Relaxed surfaces of Al2TeO6 (P42/mnm)

Miller indices refer to the conventional cell with roughly a = 4.4 Å, c = 8.7 Å. A slab's termination, or an adsorbate's site, needn't be the most stable one. Unless it was free, the lattice is the bulk crystal's, which may come from another functional.

A (101) slab (8 Al, 24 O and 4 Te atoms), relaxed in r2SCAN:
36
Lattice="4.4551 0 0 0 9.7959 0 0 0 21.1174" pbc="T T F"
O 0.638 4.676 7.071
O 1.59 9.574 7.071
O 3.467 1.694 7.232
O 3.216 6.592 7.232
Al 4.382 3.114 7.626
Al 2.301 8.012 7.626
Te 2.285 0.853 8.467
O 1.303 2.507 8.525
Te 4.398 5.75 8.467
O 0.924 7.405 8.525
O 3.407 4.11 8.744
O 3.276 9.008 8.744
O 0.939 0.209 9.765
O 1.289 5.107 9.765
O 3.141 1.778 9.951
Al 2.196 3.45 9.99
O 3.541 6.676 9.951
Al 0.032 8.348 9.99
Al 4.423 1.113 11.128
Al 2.259 6.011 11.128
O 0.914 2.785 11.166
O 1.314 7.683 11.166
O 3.166 4.355 11.353
O 3.516 9.253 11.353
O 1.179 0.454 12.373
O 1.049 5.352 12.373
O 3.531 2.056 12.592
O 3.152 6.954 12.592
Te 0.057 3.711 12.65
Te 2.17 8.609 12.65
Al 2.154 1.45 13.491
Al 0.073 6.348 13.491
O 1.24 2.87 13.885
O 0.988 7.767 13.885
O 3.817 4.785 14.046
O 2.866 9.683 14.046

A (101) slab with OH added as an adsorbate (16 Al, 1 H, 49 O and 8 Te atoms, net moment 1 μB), relaxed in r2SCAN with the first 36 atoms held:
74
Lattice="8.9101 0 0 0 9.7959 0 0 0 21.1174" pbc="T T F"
O 0.638 4.676 5.821
O 5.093 4.676 5.821
O 1.59 9.574 5.821
O 6.045 9.574 5.821
O 3.467 1.694 5.982
O 7.922 1.694 5.982
O 3.216 6.592 5.982
O 7.671 6.592 5.982
Al 4.382 3.114 6.376
Al 8.837 3.114 6.376
Al 2.301 8.012 6.376
Al 6.756 8.012 6.376
Te 2.285 0.853 7.217
Te 6.74 0.853 7.217
Te 4.398 5.75 7.217
Te 8.853 5.75 7.217
O 1.303 2.507 7.275
O 5.759 2.507 7.275
O 0.924 7.405 7.275
O 5.379 7.405 7.275
O 3.407 4.11 7.494
O 7.862 4.11 7.494
O 3.276 9.008 7.494
O 7.731 9.008 7.494
O 0.939 0.209 8.515
O 5.394 0.209 8.515
O 1.289 5.107 8.515
O 5.744 5.107 8.515
O 3.141 1.778 8.701
O 7.597 1.778 8.701
Al 2.196 3.45 8.74
Al 6.651 3.45 8.74
O 3.541 6.676 8.701
O 7.996 6.676 8.701
Al 0.032 8.348 8.74
Al 4.487 8.348 8.74
Al 4.408 1.1 9.878
Al 8.908 1.108 9.909
O 0.896 2.8 9.905
O 5.372 2.777 9.906
Al 2.257 6.021 9.875
Al 6.699 6.022 9.871
O 1.313 7.689 9.915
O 5.769 7.686 9.914
O 3.163 4.357 10.101
O 7.601 4.368 10.094
O 3.518 9.244 10.091
O 7.991 9.255 10.123
O 5.632 0.449 11.123
O 5.485 5.342 11.128
O 1.042 5.351 11.118
O 1.228 0.492 11.202
O 3.513 2.051 11.316
O 7.964 2.065 11.327
O 3.141 6.941 11.34
O 7.6 6.949 11.332
Te 0.024 3.728 11.369
Te 4.508 3.691 11.372
Te 2.172 8.62 11.403
Te 6.623 8.605 11.406
Al 6.605 1.444 12.244
Al 4.51 6.339 12.244
Al 0.068 6.356 12.234
Al 2.279 1.44 12.451
O 1.149 2.809 12.605
O 5.679 2.861 12.636
O 5.45 7.743 12.636
O 0.979 7.769 12.632
O 3.804 4.749 12.806
O 8.259 4.792 12.783
O 2.953 9.589 12.804
O 7.312 9.681 12.805
H 3.195 3.221 13.896
O 2.758 2.351 14.034

A (101) slab with OH added as an adsorbate (16 Al, 1 H, 49 O and 8 Te atoms, net moment 1 μB), relaxed in r2SCAN with the first 36 atoms held:
74
Lattice="8.9101 0 0 0 9.7959 0 0 0 21.1174" pbc="T T F"
O 0.638 4.676 5.821
O 5.093 4.676 5.821
O 1.59 9.574 5.821
O 6.045 9.574 5.821
O 3.467 1.694 5.982
O 7.922 1.694 5.982
O 3.216 6.592 5.982
O 7.671 6.592 5.982
Al 4.382 3.114 6.376
Al 8.837 3.114 6.376
Al 2.301 8.012 6.376
Al 6.756 8.012 6.376
Te 2.285 0.853 7.217
Te 6.74 0.853 7.217
Te 4.398 5.75 7.217
Te 8.853 5.75 7.217
O 1.303 2.507 7.275
O 5.759 2.507 7.275
O 0.924 7.405 7.275
O 5.379 7.405 7.275
O 3.407 4.11 7.494
O 7.862 4.11 7.494
O 3.276 9.008 7.494
O 7.731 9.008 7.494
O 0.939 0.209 8.515
O 5.394 0.209 8.515
O 1.289 5.107 8.515
O 5.744 5.107 8.515
O 3.141 1.778 8.701
O 7.597 1.778 8.701
Al 2.196 3.45 8.74
Al 6.651 3.45 8.74
O 3.541 6.676 8.701
O 7.996 6.676 8.701
Al 0.032 8.348 8.74
Al 4.487 8.348 8.74
Al 4.419 1.11 9.865
Al 8.901 1.115 9.909
O 0.904 2.79 9.926
O 5.358 2.783 9.908
Al 2.25 5.994 9.874
Al 6.703 6.016 9.871
O 1.307 7.698 9.935
O 5.776 7.69 9.911
O 3.15 4.329 10.109
O 7.6 4.357 10.087
O 3.542 9.267 10.058
O 7.994 9.26 10.13
O 5.643 0.469 11.111
O 5.506 5.345 11.117
O 0.989 5.375 11.101
O 1.214 0.49 11.252
O 3.146 6.829 11.275
O 3.533 2.035 11.366
O 7.99 2.051 11.365
Te 0.013 3.74 11.39
Te 4.515 3.701 11.398
O 7.57 6.968 11.377
Te 2.196 8.555 11.423
Te 6.61 8.623 11.395
Al 4.511 6.32 12.219
Al 6.597 1.455 12.259
Al 2.122 1.599 12.305
Al 0.044 6.349 12.27
O 5.729 2.905 12.616
O 1.218 3.011 12.645
O 5.334 7.814 12.614
O 0.975 7.735 12.714
O 3.829 4.761 12.808
O 8.2 4.803 12.78
O 7.271 9.673 12.827
O 2.709 0.352 13.469
O 4.086 0.54 13.855
H 4.393 9.413 13.887

A (101) slab (16 Al, 48 O and 8 Te atoms), relaxed in HSE06+D4 with the first 36 atoms held:
72
Lattice="8.9101 0 0 0 9.7959 0 0 0 21.1174" pbc="T T F"
O 0.638 4.676 5.821
O 5.093 4.676 5.821
O 1.59 9.574 5.821
O 6.045 9.574 5.821
O 3.467 1.694 5.982
O 7.922 1.694 5.982
O 3.216 6.592 5.982
O 7.671 6.592 5.982
Al 4.382 3.114 6.376
Al 8.837 3.114 6.376
Al 2.301 8.012 6.376
Al 6.756 8.012 6.376
Te 2.285 0.853 7.217
Te 6.74 0.853 7.217
Te 4.398 5.75 7.217
Te 8.853 5.75 7.217
O 1.303 2.507 7.275
O 5.759 2.507 7.275
O 0.924 7.405 7.275
O 5.379 7.405 7.275
O 3.407 4.11 7.494
O 7.862 4.11 7.494
O 3.276 9.008 7.494
O 7.731 9.008 7.494
O 0.939 0.209 8.515
O 5.394 0.209 8.515
O 1.289 5.107 8.515
O 5.744 5.107 8.515
O 3.141 1.778 8.701
O 7.597 1.778 8.701
Al 2.196 3.45 8.74
Al 6.651 3.45 8.74
O 3.541 6.676 8.701
O 7.996 6.676 8.701
Al 0.032 8.348 8.74
Al 4.487 8.348 8.74
Al 4.424 1.113 9.861
Al 8.879 1.113 9.861
O 0.911 2.789 9.897
O 5.366 2.789 9.897
Al 2.259 6.011 9.861
Al 6.714 6.011 9.861
O 1.316 7.687 9.897
O 5.771 7.687 9.897
O 3.169 4.353 10.088
O 7.624 4.353 10.088
O 3.514 9.251 10.088
O 7.969 9.251 10.088
O 1.182 0.447 11.086
O 5.637 0.447 11.086
O 1.045 5.344 11.086
O 5.5 5.344 11.086
O 3.537 2.064 11.313
O 7.992 2.064 11.313
O 3.145 6.962 11.313
O 7.6 6.962 11.313
Te 0.059 3.712 11.364
Te 4.514 3.712 11.364
Te 2.169 8.61 11.364
Te 6.624 8.61 11.364
Al 2.154 1.452 12.19
Al 6.609 1.452 12.19
Al 0.073 6.35 12.19
Al 4.528 6.35 12.19
O 1.241 2.871 12.582
O 5.696 2.871 12.582
O 0.987 7.769 12.582
O 5.442 7.769 12.582
O 3.824 4.788 12.746
O 8.279 4.788 12.746
O 2.859 9.686 12.746
O 7.314 9.686 12.746

A (101) slab with OH added as an adsorbate (16 Al, 1 H, 49 O and 8 Te atoms, net moment 1 μB), relaxed in HSE06+D4 with the first 36 atoms held:
74
Lattice="8.9101 0 0 0 9.7959 0 0 0 21.1174" pbc="T T F"
O 0.638 4.676 5.821
O 5.093 4.676 5.821
O 1.59 9.574 5.821
O 6.045 9.574 5.821
O 3.467 1.694 5.982
O 7.922 1.694 5.982
O 3.216 6.592 5.982
O 7.671 6.592 5.982
Al 4.382 3.114 6.376
Al 8.837 3.114 6.376
Al 2.301 8.012 6.376
Al 6.756 8.012 6.376
Te 2.285 0.853 7.217
Te 6.74 0.853 7.217
Te 4.398 5.75 7.217
Te 8.853 5.75 7.217
O 1.303 2.507 7.275
O 5.759 2.507 7.275
O 0.924 7.405 7.275
O 5.379 7.405 7.275
O 3.407 4.11 7.494
O 7.862 4.11 7.494
O 3.276 9.008 7.494
O 7.731 9.008 7.494
O 0.939 0.209 8.515
O 5.394 0.209 8.515
O 1.289 5.107 8.515
O 5.744 5.107 8.515
O 3.141 1.778 8.701
O 7.597 1.778 8.701
Al 2.196 3.45 8.74
Al 6.651 3.45 8.74
O 3.541 6.676 8.701
O 7.996 6.676 8.701
Al 0.032 8.348 8.74
Al 4.487 8.348 8.74
Al 4.409 1.099 9.863
Al 8.907 1.11 9.891
O 0.892 2.804 9.884
O 5.369 2.781 9.888
Al 2.255 6.02 9.86
Al 6.701 6.02 9.858
O 1.316 7.694 9.899
O 5.771 7.688 9.898
O 3.165 4.355 10.09
O 7.603 4.365 10.083
O 3.515 9.242 10.08
O 7.987 9.253 10.109
O 5.633 0.441 11.089
O 1.037 5.348 11.081
O 5.482 5.336 11.095
O 1.227 0.485 11.162
O 3.527 2.057 11.293
O 7.976 2.072 11.304
Te 0.031 3.728 11.337
Te 4.511 3.693 11.338
O 3.133 6.949 11.319
O 7.593 6.957 11.309
Te 2.17 8.622 11.371
Te 6.621 8.607 11.372
Al 6.606 1.448 12.191
Al 4.511 6.34 12.197
Al 0.069 6.358 12.186
Al 2.264 1.446 12.386
O 1.185 2.846 12.543
O 5.683 2.865 12.581
O 5.447 7.746 12.586
O 0.977 7.772 12.583
O 8.269 4.795 12.737
O 3.814 4.748 12.763
O 2.936 9.601 12.76
O 7.303 9.684 12.757
H 3.153 3.247 13.851
O 2.732 2.37 14.001
